Crystal record: HgIn2Se2Te2 (C2)

HgIn2Se2Te2 was modelled from HgGa2Se2Te2 (C2; itself a constructed crystal) by replacing Ga by In.

How was it computed?
The geometry is from HSE06 (our DFT code, 420 eV cutoff) under symmetry constraints. Single-point runs followed with G0W0@HSE06 (VASP). Values from r2SCAN (our DFT code) follow a separate relaxation.

Computing times, on virtual CPUs of a shared Intel Xeon server
Method | k-points | One run
HSE06 (our DFT code) | 3×3×3 | 3 min on 1 CPU
r2SCAN (our DFT code) | 5×5×6 | 4.5 min on 1 CPU
r2SCAN+rVV10 (our DFT code) | 5×5×6 | 2.4 min on 1 CPU
rMGGAC (VASP) | 5×5×6 | not given
DD-r2SCANH (VASP) | 3×3×3 | not given
G0W0@HSE06 (VASP) | 2×2×3 | not given
evGW0@r2SCAN (VASP) | 2×2×3 | not given
One run is the wall time to compute the 7-atom cell from scratch, at fixed geometry with those k-points, plus any analysis of its bands, orbitals and charges, which differs between methods. One run of DD-r2SCANH (VASP) leaves out the run for its permittivity. Semilocal runs correct the energies, forces and stresses of HSE06 (our DFT code) for a coarse k-mesh, and a single run's time leaves them out.

The G0W0@HSE06 gap is rough, as its basis and k-mesh aren't fully converged. Spin-orbit coupling is left out of the properties listed below, though the crystal holds Hg and Te. The HSE06 k-mesh is coarse, which can put its gap about 0.05 eV off.

What does the calculation predict?
Band gap (eV): HSE06 gives 1.21, G0W0@HSE06 gives 1.45, r2SCAN gives 0.85
Formation energy (eV/atom): HSE06 gives −0.494, r2SCAN gives −0.493
Volume per atom (Å³): HSE06 gives 33.04, r2SCAN gives 32.96
Harmonic-mean electron mass (m_e): r2SCAN gives 0.111
Harmonic-mean hole mass (m_e): r2SCAN gives 0.21

In HSE06 the gap is direct. The self-consistent evGW0@r2SCAN in the program VASP gives a band gap of 1.35 eV. Local-orbital LDA in the program CP2K disagrees on the band gap, giving 0.31 eV. LDA in the program GPAW disagrees on the band gap, giving 0.33 eV.

What is known of its stability?
At 0 K, HSE06 finds no imaginary vibration at the zone centre.

Where are the atoms?
Monoclinic, C2 (No. 5), with a = 8.613 Å, b = 12.028 Å, c = 6.183 Å, β = 133.8°
In 2a (0, 0.4909, 0), 2b (0, 0.2550, 1/2)
Se 4c (0.250, 0.3625, 0.010)
Te 4c (0.282, 0.1346, 0.508)
Hg 2a (0, 0.9968, 0)